Relaxed structures: Fm-3m HfO2(110) on F-43m SiGe(110)

4 cells of HfO2(110) on 3 of SiGe(110), with [1-10] along [1-1-2]; the film is strained by −4.9% and −4.9% in the plane and +4.7% along its normal. The learned potential PET-MAD placed the film on the substrate, for up to three pairs of terminations. DFT then relaxed up to 6 Å on each side of the interface, with the rest of the substrate held and the rest of the film rigid, and the same atoms of each slab alone.

The interface (36 Ge, 6 H, 44 Hf, 88 O and 36 Si atoms), relaxed in r2SCAN+rVV10:
210
Lattice="3.9106 5.5305 0 -7.8213 5.5305 0 0 0 57.6" pbc="T T F"
H -1.949 3.64 6.638
H 1.962 3.64 6.638
H -1.949 9.171 6.638
H 0.014 0.519 6.668
H -3.897 6.05 6.668
H 0.014 6.05 6.668
Si 0.007 1.399 7.875
Ge -1.948 2.748 7.89
Si -3.903 6.929 7.875
Si 0.007 6.929 7.875
Ge -5.858 8.278 7.89
Ge -1.948 8.278 7.89
Si -5.86 4.153 9.809
Si -1.95 4.153 9.809
Si 1.961 4.153 9.809
Ge -7.814 5.533 9.81
Ge -3.903 5.533 9.81
Ge 0.007 5.533 9.81
Si 0.003 1.384 11.763
Ge -1.952 2.767 11.765
Si -3.908 6.914 11.763
Si 0.003 6.914 11.763
Ge -5.862 8.297 11.765
Ge -1.952 8.297 11.765
Ge 0 0 13.719
Si -5.866 4.148 13.719
Si -1.955 4.148 13.719
Si 1.955 4.148 13.719
Ge -3.911 5.53 13.719
Ge 0 5.531 13.719
Si 0 1.383 15.674
Ge -1.955 2.765 15.674
Ge 1.955 2.765 15.674
Si -3.911 6.913 15.674
Si 0 6.913 15.674
Ge -1.955 8.296 15.674
Ge 0 0 17.629
Si -5.866 4.148 17.629
Si -1.955 4.148 17.629
Si 1.955 4.148 17.629
Ge -3.911 5.53 17.629
Ge 0 5.531 17.629
Si 0 1.383 19.585
Ge -1.955 2.765 19.585
Ge 1.955 2.765 19.585
Si -3.911 6.913 19.585
Si 0 6.913 19.585
Ge -1.955 8.296 19.585
Ge 0 0 21.54
Si -5.866 4.148 21.54
Si -1.955 4.148 21.54
Si 1.955 4.148 21.54
Ge -3.911 5.53 21.54
Ge 0 5.531 21.54
Si 0 1.383 23.495
Ge -1.955 2.765 23.495
Ge 1.955 2.765 23.495
Si -3.911 6.913 23.495
Si 0 6.913 23.495
Ge -1.955 8.296 23.495
Si 1.957 4.138 25.432
Si -1.945 4.175 25.446
Ge -3.917 11.049 25.44
Ge -3.926 5.518 25.475
Ge 0.016 5.555 25.464
Si -1.972 9.66 25.469
Ge -5.852 8.226 27.332
Si 0.005 1.347 27.41
Si -0.026 7.005 27.377
Ge -1.91 2.791 27.452
Si -3.892 6.846 27.47
Ge -2.015 8.327 27.459
Si -1.9 4.544 29.071
Si 1.83 4.18 29.154
Ge -3.882 10.906 29.303
Ge -3.995 5.539 29.531
Ge 0.102 5.845 29.465
Si -1.93 9.482 29.562
O 1.559 3.306 30.542
O -0.41 0.977 30.785
Hf 0.042 2.855 31.727
Hf 1.821 5.963 31.926
O -1.918 2.381 32.2
O -1.933 6.501 32.161
O -4.057 7.947 32.248
O -3.99 3.744 32.303
O 0.134 4.833 32.252
O -6.007 5.238 32.256
Hf -3.973 5.858 32.344
Hf -2.034 8.587 32.289
O 3.027 4.993 33.206
O 1.037 2.236 33.282
Hf -0.939 5.708 33.801
Hf -2.981 3.054 33.943
Hf -6.877 5.768 34.025
O 1.103 6.412 34.015
Hf -4.926 8.57 34.014
O -2.927 5.167 34.106
O -0.963 3.624 34.193
O -4.917 6.484 34.201
O -1.005 7.774 34.184
O -2.927 9.222 34.159
O -0.244 1.092 35.601
O 1.693 3.862 35.578
O -2.234 2.452 36.037
Hf -0.25 3.168 35.996
O -4.083 3.843 35.97
O -6.158 5.257 36.001
O -0.256 5.292 35.988
Hf -4.033 5.865 36.005
Hf 1.716 5.925 35.999
O -4.199 8.075 35.976
Hf -2.058 8.592 35.981
O -2.19 6.601 36.13
O 0.82 2.416 37.851
Hf -3.06 3.085 37.851
O -1.074 3.755 37.851
O -3.09 5.181 37.851
O 2.776 5.181 37.851
Hf -6.971 5.85 37.851
Hf -1.105 5.85 37.851
O -4.985 6.52 37.851
O 0.881 6.52 37.851
O -1.135 7.946 37.851
Hf -5.016 8.615 37.851
O -3.03 9.286 37.851
O -0.097 0.99 39.716
O -2.113 2.416 39.715
Hf -0.127 3.085 39.715
O -4.008 3.755 39.716
O 1.859 3.755 39.716
O -6.023 5.181 39.715
O -0.157 5.181 39.715
Hf -4.038 5.85 39.715
Hf 1.828 5.85 39.715
O -2.052 6.52 39.716
O -4.068 7.946 39.715
Hf -2.083 8.615 39.715
O 0.82 2.416 41.58
Hf -3.06 3.085 41.58
O -1.074 3.755 41.58
O -3.09 5.181 41.58
O 2.776 5.181 41.58
Hf -6.971 5.85 41.58
Hf -1.105 5.85 41.58
O -4.985 6.52 41.58
O 0.881 6.52 41.58
O -1.135 7.946 41.58
Hf -5.016 8.615 41.58
O -3.03 9.286 41.58
O -0.097 0.99 43.444
O -2.113 2.416 43.444
Hf -0.127 3.085 43.444
O -4.008 3.755 43.444
O 1.859 3.755 43.444
O -6.023 5.181 43.444
O -0.157 5.181 43.444
Hf -4.038 5.85 43.444
Hf 1.828 5.85 43.444
O -2.052 6.52 43.444
O -4.068 7.946 43.444
Hf -2.083 8.615 43.444
O 0.82 2.416 45.308
Hf -3.06 3.085 45.308
O -1.074 3.755 45.308
O -3.09 5.181 45.308
O 2.776 5.181 45.308
Hf -6.971 5.85 45.308
Hf -1.105 5.85 45.308
O -4.985 6.52 45.308
O 0.881 6.52 45.308
O -1.135 7.946 45.308
Hf -5.016 8.615 45.308
O -3.03 9.286 45.308
Hf -0.125 3.083 47.109
Hf -4.035 5.848 47.109
Hf 1.83 5.848 47.109
Hf -2.08 8.614 47.109
O -0.088 0.985 47.177
O -2.106 2.411 47.176
O -3.999 3.751 47.177
O 1.867 3.751 47.177
O -6.016 5.177 47.176
O -0.15 5.177 47.176
O -2.044 6.516 47.177
O -4.061 7.942 47.176
O 0.821 2.417 49.027
O -1.088 3.767 49.034
O -3.09 5.182 49.027
O 2.776 5.182 49.027
O -4.999 6.532 49.034
O 0.867 6.532 49.034
O -1.134 7.947 49.027
O -3.044 9.298 49.034
Hf -3.064 3.089 49.193
Hf -6.974 5.854 49.193
Hf -1.108 5.854 49.193
Hf -5.019 8.619 49.193
Hf -0.13 3.087 50.692
Hf -4.04 5.852 50.692
Hf 1.826 5.852 50.692
Hf -2.085 8.617 50.692
O -0.122 1.006 50.951
O -2.084 2.396 50.962
O -4.033 3.772 50.951
O 1.833 3.772 50.951
O -5.995 5.161 50.962
O -0.129 5.161 50.962
O -2.077 6.537 50.951
O -4.04 7.926 50.962

The strained slab of Fm-3m HfO2(110) alone (44 Hf and 88 O atoms), relaxed in r2SCAN+rVV10:
132
Lattice="3.9106 5.5305 0 -7.8213 5.5305 0 0 0 33.6" pbc="T T F"
O 0.383 4.76 7.013
O -3.528 7.525 7.012
O 0.082 0.825 7.599
O -3.829 3.59 7.6
O -1.839 2.184 7.737
O -5.75 4.949 7.737
Hf 0.111 2.964 7.89
Hf 1.986 5.616 7.89
Hf -3.799 5.729 7.89
Hf -1.924 8.381 7.889
O 2.17 3.497 8.03
O -1.741 6.262 8.03
Hf -2.864 2.908 9.294
Hf -6.774 5.673 9.294
O -0.853 3.819 9.493
O 0.859 6.239 9.493
O -4.763 6.584 9.492
O -3.052 9.005 9.492
O 0.824 2.159 9.791
O -3.087 4.925 9.791
O 2.983 5.212 9.791
O -0.928 7.977 9.791
Hf -1.142 5.839 9.879
Hf -5.053 8.604 9.878
O -2.177 2.423 11.34
O -6.088 5.188 11.339
Hf -0.162 3.008 11.594
O 1.784 3.77 11.553
Hf -4.073 5.773 11.595
Hf 1.854 5.859 11.595
O -2.126 6.535 11.553
Hf -2.057 8.624 11.595
O -0.194 5.169 11.657
O -4.105 7.934 11.657
O -0.193 1.02 11.824
O -4.104 3.785 11.824
O 0.806 2.388 13.471
Hf -3.075 3.057 13.471
O -1.089 3.728 13.472
O -3.105 5.153 13.471
O 2.761 5.153 13.471
Hf -6.986 5.822 13.471
Hf -1.12 5.822 13.471
O -5 6.493 13.472
O 0.866 6.493 13.472
O -1.15 7.918 13.471
Hf -5.03 8.588 13.471
O -3.044 9.258 13.472
O -0.111 0.962 15.336
O -2.127 2.388 15.335
Hf -0.142 3.057 15.335
O -4.022 3.728 15.336
O 1.844 3.728 15.336
O -6.038 5.153 15.335
O -0.172 5.153 15.335
Hf -4.053 5.822 15.335
Hf 1.813 5.822 15.335
O -2.067 6.493 15.336
O -4.083 7.918 15.335
Hf -2.097 8.588 15.335
O 0.806 2.388 17.2
Hf -3.075 3.057 17.2
O -1.089 3.728 17.2
O -3.105 5.153 17.2
O 2.761 5.153 17.2
Hf -6.986 5.822 17.2
Hf -1.12 5.822 17.2
O -5 6.493 17.2
O 0.866 6.493 17.2
O -1.15 7.918 17.2
Hf -5.03 8.588 17.2
O -3.044 9.258 17.2
O -0.111 0.962 19.064
O -2.127 2.388 19.064
Hf -0.142 3.057 19.064
O -4.022 3.728 19.064
O 1.844 3.728 19.064
O -6.038 5.153 19.064
O -0.172 5.153 19.064
Hf -4.053 5.822 19.064
Hf 1.813 5.822 19.064
O -2.067 6.493 19.064
O -4.083 7.918 19.064
Hf -2.097 8.588 19.064
O 0.806 2.388 20.928
Hf -3.075 3.057 20.928
O -1.089 3.728 20.928
O -3.105 5.153 20.928
O 2.761 5.153 20.928
Hf -6.986 5.822 20.928
Hf -1.12 5.822 20.928
O -5 6.493 20.928
O 0.866 6.493 20.928
O -1.15 7.918 20.928
Hf -5.03 8.588 20.928
O -3.044 9.258 20.928
Hf -0.139 3.056 22.729
Hf -4.05 5.821 22.729
Hf 1.816 5.821 22.729
Hf -2.095 8.586 22.729
O -0.103 0.958 22.797
O -2.12 2.384 22.796
O -4.013 3.723 22.797
O 1.852 3.723 22.797
O -6.031 5.149 22.796
O -0.165 5.149 22.796
O -2.058 6.488 22.797
O -4.076 7.914 22.796
O 0.806 2.389 24.647
O -3.104 5.154 24.647
O 2.762 5.154 24.647
O -1.149 7.92 24.647
O -1.103 3.739 24.654
O -5.014 6.505 24.654
O 0.852 6.505 24.654
O -3.058 9.27 24.654
Hf -3.078 3.061 24.813
Hf -6.989 5.826 24.813
Hf -1.123 5.826 24.813
Hf -5.034 8.592 24.813
Hf -0.144 3.059 26.312
Hf -4.055 5.825 26.312
Hf 1.811 5.825 26.312
Hf -2.1 8.59 26.312
O -0.137 0.979 26.572
O -2.099 2.368 26.582
O -4.047 3.744 26.572
O 1.819 3.744 26.572
O -6.01 5.133 26.582
O -0.144 5.133 26.582
O -2.092 6.509 26.572
O -4.054 7.899 26.582
